Relaxed structures from a DFT study of interstitial H near the interface of orthorhombic Hf0.5Zr0.5O2(100) on amorphous SiO2

They can include metastable forms and reference structures, such as a clean host or a free molecule. Learned potentials proposed many of the starting structures, and made any amorphous part.

A periodic cell (HHf25O174Si37Zr25, charge -1), relaxed in r2SCAN:
262
Lattice="11.3069 0 0 0.0483 11.343 0 0 0 25.8547" pbc="T T T"
O 2.959 5.983 0.104
O 6.729 1.086 0.194
O 9.334 1.823 0.193
O 5.09 7.573 0.168
O 0.413 6.765 0.339
O 7.368 8.848 0.267
O 4.979 4.145 0.372
O 2.812 11.014 0.767
Zr 2.52 1.623 0.865
Zr 9.161 4.104 0.93
Hf 1.195 4.93 0.965
Hf 3.617 9.278 0.985
Zr 11.339 8.655 1.117
Zr 4.707 5.843 1.293
Zr 6.862 10.696 1.285
Hf 10.519 0.606 1.4
Hf 5.954 2.805 1.38
Hf 8.297 7.39 1.407
O 10.955 3.664 1.806
O 8.825 10.754 1.769
O 4.304 1.709 1.869
O 6.66 6.203 1.873
O 1.898 8.466 1.855
O 7.728 3.341 2.427
O 5.343 10.113 2.417
O 0.955 1.087 2.451
O 2.04 3.405 2.486
O 9.982 7.949 2.529
O 3.187 5.589 2.597
O 8.955 5.615 2.587
O 4.224 7.9 2.629
O 11.095 10.238 2.629
O 6.55 1.026 2.756
O 5.313 4.102 2.999
O 0.739 6.127 2.965
O 7.524 8.678 2.971
O 9.809 1.62 3.084
O 3.079 10.748 3.315
Zr 0.301 2.856 3.601
Zr 2.452 7.356 3.578
Zr 4.646 0.556 3.661
Zr 7.102 5.14 3.654
Zr 9.307 9.719 3.692
Hf 7.996 1.818 4.013
Hf 3.43 4.093 3.99
Hf 10.35 6.315 4.006
Hf 5.671 8.62 3.959
Hf 1.27 10.903 3.999
O 3.539 2.022 4.52
O 10.357 4.248 4.516
O 5.857 6.56 4.473
O 1.242 8.787 4.49
O 8.125 11.104 4.543
O 0.53 1.306 5.044
O 9.595 8.105 5.043
O 7.325 3.564 5.056
O 2.784 5.834 5.097
O 5.108 10.361 5.075
O 1.7 3.578 5.25
O 8.494 5.844 5.226
O 3.961 8.113 5.246
O 6.205 1.311 5.346
O 10.729 10.402 5.26
O 4.713 4.279 5.719
O 0.196 6.528 5.742
O 6.985 8.824 5.684
O 9.197 2.026 5.766
O 2.422 11.091 5.833
Zr 2.328 1.821 6.306
Zr 9.136 4.096 6.292
Zr 4.596 6.366 6.263
Zr 0.099 8.643 6.26
Zr 6.878 10.902 6.299
Hf 10.396 0.646 6.612
Hf 8.147 7.44 6.581
Hf 3.669 9.701 6.614
Hf 5.873 2.901 6.659
Hf 1.39 5.15 6.65
O 6.449 6.25 7.111
O 1.951 8.549 7.127
O 4.161 1.752 7.214
O 10.974 3.988 7.175
O 8.71 10.852 7.187
O 0.83 1.162 7.63
O 9.908 7.974 7.644
O 7.637 3.452 7.722
O 3.166 5.675 7.693
O 5.425 10.254 7.685
O 8.801 5.705 7.846
O 11.068 10.229 7.824
O 4.301 8.001 7.867
O 6.552 1.172 7.999
O 2.016 3.408 7.956
O 7.531 8.582 8.339
O 9.776 1.772 8.438
O 5.253 3.971 8.435
O 0.772 6.273 8.359
O 3.091 10.819 8.42
Zr 6.955 5.244 8.909
Zr 2.523 7.451 8.877
Zr 9.238 9.758 8.886
Zr 4.765 0.657 8.982
Zr 0.191 2.907 8.961
Hf 1.234 10.849 9.149
Hf 10.227 6.444 9.177
Hf 5.715 8.73 9.294
Hf 7.946 1.951 9.355
Hf 3.438 4.064 9.354
O 5.702 6.63 9.692
O 1.222 8.786 9.654
O 10.31 4.38 9.825
O 3.545 1.991 10.016
O 8.307 11.299 9.995
O 0.642 1.231 10.13
O 9.618 8.175 10.24
O 2.739 5.846 10.269
O 5.172 10.481 10.285
O 7.303 3.724 10.419
O 8.415 6.005 10.406
O 10.727 10.404 10.364
O 1.606 3.57 10.644
O 3.899 8.232 10.563
O 6.202 1.473 10.661
O 11.322 6.572 11.025
O 7.036 8.974 10.959
O 4.665 4.321 11.071
O 2.261 10.852 11.147
O 9.174 2.236 11.159
Zr 0.15 8.692 11.446
Zr 2.183 1.575 11.53
Zr 9.046 4.306 11.497
Zr 4.463 6.431 11.461
Hf 9.997 0.438 11.666
Zr 6.751 10.98 11.712
Hf 8.248 7.581 11.836
Hf 1.242 5.294 11.862
Hf 5.902 3.058 12.117
O 6.396 6.409 12.167
O 1.838 8.248 12.312
Hf 3.359 9.53 12.326
O 10.873 4.026 12.516
O 0.269 1.506 12.626
O 8.479 11.147 12.621
O 3.01 5.841 12.858
O 9.899 8.205 12.883
O 10.983 10.355 12.946
O 3.467 1.004 12.994
O 8.782 5.831 13.012
O 5.17 10.402 13.123
O 6.078 1.288 13.181
O 7.441 3.828 13.229
O 4.624 7.772 13.207
O 1.893 3.304 13.285
Si 0.276 2.902 13.415
O 7.303 8.321 13.541
O 4.535 3.444 13.6
Si 6.119 7.274 13.581
Si 4.785 0.516 13.815
O 0.795 5.88 13.792
Si 10.327 9.31 14.011
Si 7.802 5.166 14.145
O 2.698 9.886 14.199
Si 2.271 6.155 14.344
Si 3.161 3.538 14.398
O 6.495 6.054 14.629
O 0.285 8.751 14.837
O 11.011 2.724 14.867
O 9.172 9.617 15.104
O 2.889 4.915 15.196
O 2.512 7.472 15.23
Si 1.855 8.962 15.202
O 4.714 0.653 15.447
O 2.845 2.377 15.488
O 8.669 4.928 15.484
O 0.294 0.289 15.899
Si 11.056 1.784 16.178
Si 4.053 1.817 16.398
O 9.44 7.329 16.398
O 9.513 1.599 16.618
O 5.066 3.086 16.593
Si 9.144 8.921 16.581
Si 9.378 5.743 16.701
O 1.728 9.596 16.719
O 10.793 5.022 17.028
Si 0.435 10.504 17.092
O 0.567 2.655 17.276
O 7.5 2.994 17.444
O 7.718 9.13 17.374
O 10.381 9.636 17.366
Si 6.023 3.469 17.837
O 3.559 1.417 17.899
Si 8.754 2.136 17.932
Si 11.118 3.832 18.098
O 8.604 5.527 18.085
O 6.059 5.047 18.213
O 0.533 0.089 18.407
O 9.799 3.095 18.733
O 8.223 0.871 18.763
Si 7.066 8.88 18.869
Si 7.317 5.748 18.997
O 5.531 2.59 19.107
O 7.231 7.325 19.209
O 5.485 9.133 19.234
O 0.715 4.41 19.279
Si 4.124 1.831 19.387
O 1.19 7.017 19.684
O 7.896 9.829 19.874
Si 0.285 11.121 19.959
O 0.815 9.628 20.146
Si 8.491 11.31 20.08
O 4.367 0.475 20.201
Si 1.158 5.525 20.335
O 3.262 2.769 20.405
O 7.528 5.034 20.425
O 3.157 8.578 20.448
O 10.051 11.184 20.381
Si 1.576 8.309 20.602
Si 4.736 8.799 20.662
O 0.986 0.907 20.826
O 2.634 5.221 20.898
O 5.082 4.492 21.105
O 7.697 0.695 21.288
Si 3.581 4.031 21.412
O 5.381 7.486 21.354
O 0.188 5.561 21.634
Si 6.583 4.592 21.661
Si 4.395 0.14 21.796
O 4.947 9.954 21.787
O 1.019 8.005 22.097
O 7.095 3.161 22.173
O 2.917 0.268 22.42
Si 1.42 0.92 22.379
Si 7.013 1.576 22.428
O 5.465 1.1 22.556
O 6.571 5.71 22.834
Si 0.483 6.64 22.82
Si 5.591 7.007 22.891
O 3.483 3.779 23.018
O 1.443 2.379 23.061
O 0.307 0.076 23.228
O 4.178 6.688 23.586
O 10.453 6.751 23.7
O 6.332 8.181 23.742
O 7.909 1.342 23.76
O 1.695 6.233 23.79
Si 2.59 2.934 24.107
Si 2.924 6.915 24.618
H 1.964 10.371 24.618
Si 0.743 11.114 24.788
O 3.371 1.746 24.857
O 2.784 8.44 25.126
Si 6.01 8.639 25.245
Si 7.917 1.885 25.262
Si 10.268 6.412 25.293
O 1.935 3.602 25.467
O 10.751 4.777 25.522
O 7.496 3.405 25.618
O 5.317 10.059 25.597
O 0.649 1.135 25.705
O 8.701 5.881 25.826
O 9.745 7.957 25.844
O 10.992 10.3 25.759

A periodic cell (HHf25O174Si37Zr25, charge -1), relaxed in r2SCAN:
262
Lattice="11.3069 0 0 0.0483 11.343 0 0 0 25.8547" pbc="T T T"
O 9.627 7.909 0.011
O 4.186 8.039 0.024
O 11.14 10.227 0.027
O 7.27 9.072 0.148
O 6.679 1.124 0.169
O 0.382 6.808 0.209
O 9.272 1.88 0.294
O 2.404 10.828 0.289
O 4.808 4.196 0.527
Hf 1.097 4.981 0.94
Zr 2.415 1.852 0.959
Zr 9.117 4.111 1.009
Zr 4.651 6.124 1
Hf 7.903 7.33 1.119
Zr 11.262 8.552 1.208
Hf 3.653 9.595 1.34
Zr 6.821 10.744 1.252
Hf 5.879 2.85 1.418
Hf 10.446 0.615 1.457
O 4.239 1.555 1.774
O 10.944 3.65 1.834
O 1.919 8.465 1.78
O 8.801 10.77 1.765
O 6.465 6.02 2.042
O 2.057 3.449 2.437
O 0.963 1.093 2.463
O 7.725 3.319 2.479
O 5.366 10.184 2.532
O 3.371 5.636 2.598
O 8.877 5.614 2.562
O 9.94 7.928 2.581
O 4.264 7.966 2.642
O 11.044 10.246 2.68
O 6.5 1.084 2.767
O 0.732 6.134 2.871
O 7.456 8.606 2.886
O 9.807 1.618 3.133
O 3.028 10.753 3.068
O 5.331 3.775 3.21
Zr 2.479 7.324 3.536
Zr 0.284 2.868 3.629
Zr 4.682 0.602 3.697
Zr 7.056 5.095 3.705
Zr 9.245 9.662 3.656
Hf 7.968 1.822 4.031
Hf 3.464 4.113 3.966
Hf 10.277 6.329 3.955
Hf 5.703 8.602 4.009
Hf 1.244 10.891 3.995
O 3.446 1.993 4.47
O 10.33 4.237 4.5
O 1.266 8.781 4.461
O 8.073 11.084 4.522
O 5.851 6.556 4.556
O 0.51 1.291 5.042
O 7.322 3.538 5.139
O 2.763 5.842 5.084
O 9.557 8.092 5.057
O 5.067 10.367 5.079
O 1.682 3.583 5.23
O 8.496 5.828 5.23
O 6.161 1.31 5.341
O 3.95 8.108 5.253
O 10.721 10.377 5.257
O 0.179 6.52 5.688
O 6.989 8.833 5.693
O 2.453 11.079 5.742
O 9.183 2.006 5.782
O 4.67 4.273 5.76
Zr 0.09 8.619 6.231
Zr 2.315 1.826 6.287
Zr 9.128 4.085 6.304
Zr 4.582 6.364 6.277
Zr 6.867 10.909 6.301
Hf 10.386 0.622 6.606
Hf 1.373 5.155 6.628
Hf 8.142 7.424 6.595
Hf 3.659 9.693 6.612
Hf 5.864 2.909 6.677
O 6.442 6.24 7.136
O 1.932 8.553 7.122
O 4.148 1.738 7.194
O 10.972 3.979 7.165
O 8.694 10.842 7.185
O 0.831 1.138 7.607
O 9.904 7.964 7.644
O 3.14 5.671 7.697
O 5.421 10.242 7.684
O 7.638 3.449 7.76
O 11.053 10.216 7.823
O 2.008 3.399 7.942
O 8.798 5.699 7.853
O 4.287 7.994 7.869
O 6.546 1.17 7.988
O 0.752 6.275 8.339
O 7.526 8.568 8.344
O 9.777 1.761 8.442
O 5.245 3.964 8.444
O 3.076 10.819 8.392
Zr 6.95 5.243 8.923
Zr 2.506 7.446 8.873
Zr 9.234 9.748 8.884
Zr 4.756 0.654 8.969
Zr 0.185 2.899 8.951
Hf 1.224 10.839 9.138
Hf 10.221 6.444 9.183
Hf 3.421 4.065 9.346
Hf 5.706 8.725 9.295
Hf 7.942 1.951 9.358
O 5.691 6.63 9.697
O 1.209 8.778 9.655
O 10.309 4.375 9.83
O 3.54 1.988 10.001
O 8.302 11.294 9.993
O 0.65 1.227 10.108
O 9.612 8.175 10.248
O 2.723 5.846 10.267
O 5.155 10.48 10.281
O 7.297 3.724 10.44
O 8.412 6.003 10.413
O 10.724 10.401 10.366
O 6.194 1.474 10.641
O 1.602 3.564 10.639
O 3.89 8.23 10.556
O 11.317 6.569 11.029
O 7.023 8.971 10.96
O 4.655 4.323 11.063
O 2.261 10.848 11.131
O 9.165 2.231 11.163
Zr 2.185 1.566 11.516
Zr 9.042 4.306 11.505
Zr 4.454 6.431 11.456
Zr 0.149 8.692 11.455
Hf 9.985 0.428 11.665
Zr 6.749 10.983 11.696
Hf 8.244 7.586 11.845
Hf 1.232 5.283 11.859
Hf 5.902 3.068 12.107
O 6.39 6.411 12.166
O 1.841 8.256 12.31
Hf 3.367 9.537 12.315
O 10.862 4.014 12.528
O 0.271 1.495 12.597
O 8.473 11.131 12.62
O 3.004 5.827 12.849
O 9.894 8.214 12.897
O 3.471 0.994 12.981
O 8.777 5.835 13.015
O 10.984 10.361 12.956
O 5.181 10.406 13.12
O 6.087 1.294 13.152
O 7.435 3.835 13.244
O 4.616 7.777 13.196
O 1.878 3.291 13.287
Si 0.266 2.876 13.409
O 7.298 8.32 13.55
O 4.521 3.436 13.582
Si 6.109 7.277 13.578
Si 4.799 0.526 13.799
O 0.789 5.878 13.786
Si 10.338 9.314 14.027
Si 7.794 5.18 14.153
O 2.71 9.888 14.19
Si 2.268 6.143 14.333
Si 3.152 3.528 14.389
O 6.475 6.056 14.627
O 10.979 2.643 14.846
O 0.304 8.743 14.832
O 9.207 9.642 15.141
O 2.876 4.903 15.189
O 2.535 7.46 15.205
Si 1.878 8.947 15.185
O 4.765 0.697 15.428
O 2.849 2.365 15.481
O 8.66 4.982 15.5
O 0.317 0.251 15.988
Si 11.014 1.726 16.174
Si 4.099 1.863 16.37
O 9.483 7.362 16.415
O 5.051 3.19 16.52
O 9.466 1.552 16.604
Si 9.194 8.952 16.622
Si 9.391 5.778 16.716
O 1.787 9.544 16.712
O 10.791 5.01 17.007
Si 0.534 10.462 17.164
O 0.522 2.598 17.262
O 7.488 3.117 17.314
O 7.77 9.169 17.421
O 10.442 9.645 17.414
Si 6.028 3.641 17.73
O 3.668 1.45 17.881
Si 8.672 2.19 17.857
Si 11.088 3.798 18.055
O 6.099 5.224 18.099
O 8.647 5.609 18.128
O 0.842 11.27 18.535
O 8.021 0.992 18.703
O 9.739 3.108 18.676
Si 7.033 8.945 18.883
O 5.539 2.841 19.044
Si 7.329 5.85 18.997
O 5.408 9.058 19.126
O 0.74 4.302 19.22
Si 4.246 1.92 19.342
O 7.303 7.42 19.306
O 1.257 6.896 19.622
O 7.702 10.01 19.9
Si 8.383 0.102 19.998
Si 0.253 10.92 20.003
O 4.725 0.611 20.126
O 10.005 11.243 20.075
O 0.463 9.343 20.179
Si 1.11 5.421 20.29
O 3.279 2.717 20.383
O 7.43 5.069 20.397
O 3.013 8.753 20.383
Si 1.501 8.194 20.574
Si 4.629 8.813 20.558
O 2.527 5.102 20.974
O 0.916 0.444 21.146
O 5.019 4.477 21.22
O 7.944 0.936 21.287
O 5.113 7.465 21.305
Si 3.53 3.947 21.449
O 11.3 5.483 21.47
O 5.025 9.973 21.612
Si 4.659 0.193 21.695
Si 6.538 4.698 21.695
O 1.069 7.771 22.084
O 3.213 0.415 22.325
O 7.123 3.311 22.267
Si 7.18 1.716 22.451
Si 1.647 0.646 22.559
O 5.701 1.071 22.562
Si 0.36 6.438 22.736
O 6.529 5.903 22.781
Si 5.404 7.086 22.868
O 3.381 3.615 23.031
O 1.36 2.123 23.156
O 4.058 6.484 23.548
O 1.531 5.781 23.635
O 10.373 6.675 23.657
O 5.834 8.416 23.689
O 1.185 10.903 23.664
O 8.042 1.485 23.8
Si 2.49 2.817 24.137
Si 2.679 6.675 24.398
H 2.208 8.061 24.399
O 3.287 1.687 24.956
Si 7.882 1.952 25.318
Si 10.189 6.406 25.272
Si 5.736 8.579 25.32
Si 1.068 11.082 25.258
O 1.862 3.53 25.503
O 10.725 4.781 25.568
O 7.404 3.448 25.707
O 0.565 1.205 25.796
O 8.661 5.791 25.776
O 2.772 5.935 25.849
O 6.266 7.002 25.751
O 5.197 10.145 25.82

A periodic cell (HHf25O174Si37Zr25, charge -1), relaxed in r2SCAN:
262
Lattice="11.3069 0 0 0.0483 11.343 0 0 0 25.8547" pbc="T T T"
O 11.197 10.297 0.033
O 6.721 1.097 0.176
O 2.88 6.041 0.162
O 4.941 7.685 0.214
O 7.253 8.868 0.248
O 9.287 1.892 0.252
O 0.32 6.784 0.329
O 4.858 4.132 0.436
O 2.451 10.957 0.408
Zr 2.435 1.874 0.939
Zr 9.107 4.137 0.931
Hf 1.087 4.97 0.895
Hf 3.553 9.332 1.075
Zr 11.302 8.627 1.173
Zr 4.646 5.878 1.285
Zr 6.834 10.724 1.274
Hf 10.466 0.639 1.418
Hf 5.916 2.797 1.372
Hf 8.232 7.426 1.387
O 8.804 10.754 1.735
O 4.257 1.609 1.795
O 10.917 3.699 1.811
O 6.6 6.216 1.854
O 1.856 8.466 1.903
O 7.703 3.342 2.438
O 2.034 3.45 2.435
O 5.338 10.113 2.432
O 0.939 1.115 2.465
O 9.921 7.949 2.547
O 8.905 5.633 2.579
O 3.248 5.615 2.688
O 4.169 7.948 2.662
O 11.045 10.259 2.683
O 6.494 1.049 2.758
O 5.309 4.027 3.038
O 0.719 6.142 2.953
O 7.495 8.685 2.972
O 3.02 10.737 3.045
O 9.79 1.639 3.105
Zr 4.607 0.532 3.629
Zr 0.275 2.877 3.607
Zr 2.427 7.347 3.622
Zr 7.071 5.136 3.651
Zr 9.28 9.718 3.716
Hf 7.961 1.839 4.024
Hf 3.441 4.102 4.027
Hf 10.319 6.32 4.007
Hf 5.659 8.613 3.968
Hf 1.26 10.91 3.982
O 3.495 2.007 4.465
O 10.335 4.256 4.512
O 5.831 6.55 4.474
O 1.252 8.816 4.511
O 8.1 11.12 4.528
O 0.515 1.309 5.037
O 5.075 10.359 5.048
O 7.308 3.58 5.075
O 2.762 5.836 5.143
O 9.585 8.112 5.055
O 1.687 3.579 5.241
O 8.48 5.851 5.226
O 6.191 1.318 5.348
O 3.955 8.105 5.273
O 10.722 10.406 5.277
O 4.691 4.271 5.735
O 0.189 6.536 5.729
O 6.975 8.83 5.683
O 2.48 11.102 5.729
O 9.176 2.034 5.769
Zr 2.318 1.824 6.295
Zr 9.121 4.106 6.305
Zr 4.585 6.368 6.294
Zr 0.089 8.65 6.275
Zr 6.866 10.911 6.298
Hf 10.38 0.653 6.617
Hf 8.138 7.445 6.596
Hf 3.663 9.702 6.622
Hf 5.873 2.901 6.675
Hf 1.378 5.156 6.67
O 6.444 6.248 7.118
O 1.941 8.574 7.142
O 4.152 1.754 7.196
O 10.965 3.988 7.172
O 8.694 10.851 7.181
O 0.837 1.149 7.607
O 7.64 3.454 7.738
O 3.162 5.677 7.717
O 9.903 7.975 7.652
O 5.418 10.255 7.673
O 11.051 10.236 7.838
O 8.797 5.71 7.855
O 4.293 8.003 7.879
O 6.547 1.18 7.996
O 2.01 3.413 7.958
O 7.526 8.581 8.34
O 9.78 1.769 8.441
O 5.252 3.968 8.444
O 0.766 6.283 8.36
O 3.079 10.835 8.392
Zr 6.955 5.244 8.931
Zr 2.522 7.455 8.901
Zr 9.232 9.76 8.899
Zr 4.763 0.666 8.979
Zr 0.192 2.905 8.969
Hf 10.224 6.448 9.195
Hf 1.232 10.843 9.157
Hf 5.714 8.729 9.307
Hf 7.946 1.954 9.371
Hf 3.437 4.065 9.375
O 5.704 6.631 9.7
O 1.214 8.785 9.662
O 10.319 4.379 9.833
O 3.546 1.99 10.013
O 8.297 11.298 9.988
O 0.663 1.235 10.117
O 9.62 8.181 10.25
O 2.738 5.851 10.285
O 5.174 10.49 10.271
O 7.316 3.729 10.435
O 8.423 6.005 10.417
O 10.727 10.408 10.38
O 3.908 8.236 10.571
O 6.203 1.485 10.654
O 1.619 3.568 10.659
O 11.322 6.568 11.04
O 7.034 8.97 10.959
O 4.674 4.322 11.079
O 2.261 10.844 11.147
O 9.179 2.228 11.165
Zr 2.197 1.565 11.542
Zr 9.058 4.306 11.516
Zr 4.463 6.434 11.482
Zr 0.154 8.694 11.472
Hf 10.001 0.429 11.691
Zr 6.753 10.985 11.705
Hf 1.244 5.29 11.883
Hf 8.252 7.584 11.856
Hf 5.917 3.071 12.146
O 6.4 6.4 12.178
O 1.851 8.241 12.306
Hf 3.363 9.539 12.358
O 10.886 4.006 12.529
O 0.284 1.492 12.612
O 8.478 11.13 12.62
O 3.021 5.823 12.873
O 9.905 8.208 12.899
O 3.481 0.956 12.994
O 8.8 5.831 13.015
O 10.989 10.35 12.974
O 5.199 10.392 13.125
O 6.096 1.283 13.159
O 4.635 7.764 13.222
O 1.905 3.262 13.315
O 7.469 3.832 13.262
Si 0.287 2.875 13.428
O 7.311 8.313 13.55
O 4.529 3.405 13.604
Si 6.13 7.261 13.599
Si 4.816 0.509 13.821
O 0.808 5.854 13.81
Si 10.347 9.296 14.049
Si 7.847 5.174 14.183
O 2.712 9.86 14.22
Si 3.17 3.482 14.444
Si 2.287 6.117 14.367
O 6.521 6.046 14.644
O 0.316 8.711 14.833
O 11.002 2.657 14.861
O 9.208 9.613 15.146
O 2.893 4.872 15.213
O 2.541 7.439 15.236
Si 1.876 8.925 15.229
O 4.787 0.667 15.441
O 2.869 2.314 15.529
O 8.743 4.99 15.508
O 0.348 0.254 15.979
Si 11.027 1.722 16.183
Si 4.122 1.805 16.433
O 9.499 7.364 16.474
O 9.473 1.52 16.56
O 5.033 3.161 16.553
Si 9.184 8.958 16.652
O 1.77 9.541 16.742
Si 9.434 5.774 16.77
O 10.824 5.007 17.122
Si 0.526 10.486 17.186
O 0.509 2.592 17.285
O 7.475 3.028 17.262
O 7.76 9.209 17.423
O 10.434 9.671 17.413
Si 6.045 3.585 17.748
Si 8.659 2.11 17.827
O 3.782 1.339 17.943
Si 11.053 3.74 18.135
O 6.102 5.171 18.096
O 8.63 5.568 18.133
O 0.786 11.336 18.538
O 8.108 0.873 18.678
O 9.678 3.049 18.665
Si 6.999 8.971 18.885
Si 7.307 5.856 18.98
O 5.628 2.778 19.07
O 5.38 9.079 19.087
O 7.272 7.428 19.224
Si 4.398 1.778 19.428
O 0.607 4.082 19.429
O 0.896 6.667 19.634
O 2.99 8.101 19.936
O 7.706 9.979 19.938
Si 8.418 0.062 20.046
O 0.582 9.287 19.982
Si 0.302 10.868 20.021
O 4.956 0.51 20.193
O 10.043 11.143 20.212
O 3.377 2.615 20.394
O 7.436 5.161 20.413
Si 1.077 5.251 20.405
Si 1.444 8.004 20.383
Si 4.419 8.731 20.397
O 2.613 5.038 20.83
O 1.056 0.304 21.168
O 5.087 4.42 21.248
O 7.953 0.979 21.265
O 5.194 7.598 21.302
O 4.041 9.943 21.33
Si 3.591 3.884 21.407
Si 6.593 4.717 21.713
Si 4.787 0.065 21.817
O 0.211 5.321 21.782
O 1.081 7.793 21.965
O 7.38 3.441 22.286
O 5.611 1.538 22.389
Si 7.164 1.833 22.381
O 3.373 0.613 22.481
H 5.899 10.611 22.482
Si 1.795 0.616 22.565
O 6.478 5.91 22.812
Si 0.465 6.549 22.815
Si 5.428 7.15 22.83
O 3.306 3.724 23.007
O 1.372 2.084 23.162
O 4.061 6.784 23.617
O 10.411 6.782 23.664
O 6.129 8.331 23.724
O 1.314 10.89 23.695
O 7.997 1.456 23.755
O 1.604 6.241 23.904
Si 2.492 2.845 24.09
Si 2.826 6.993 24.666
O 3.321 1.786 24.988
O 2.632 8.51 25.204
Si 5.867 8.729 25.243
Si 7.897 1.933 25.255
Si 10.185 6.466 25.252
Si 1.163 11.119 25.261
O 1.848 3.604 25.452
O 10.671 4.808 25.498
O 7.42 3.435 25.662
O 5.196 10.145 25.672
O 0.6 1.244 25.785
O 8.638 5.925 25.812
O 9.683 8.015 25.84
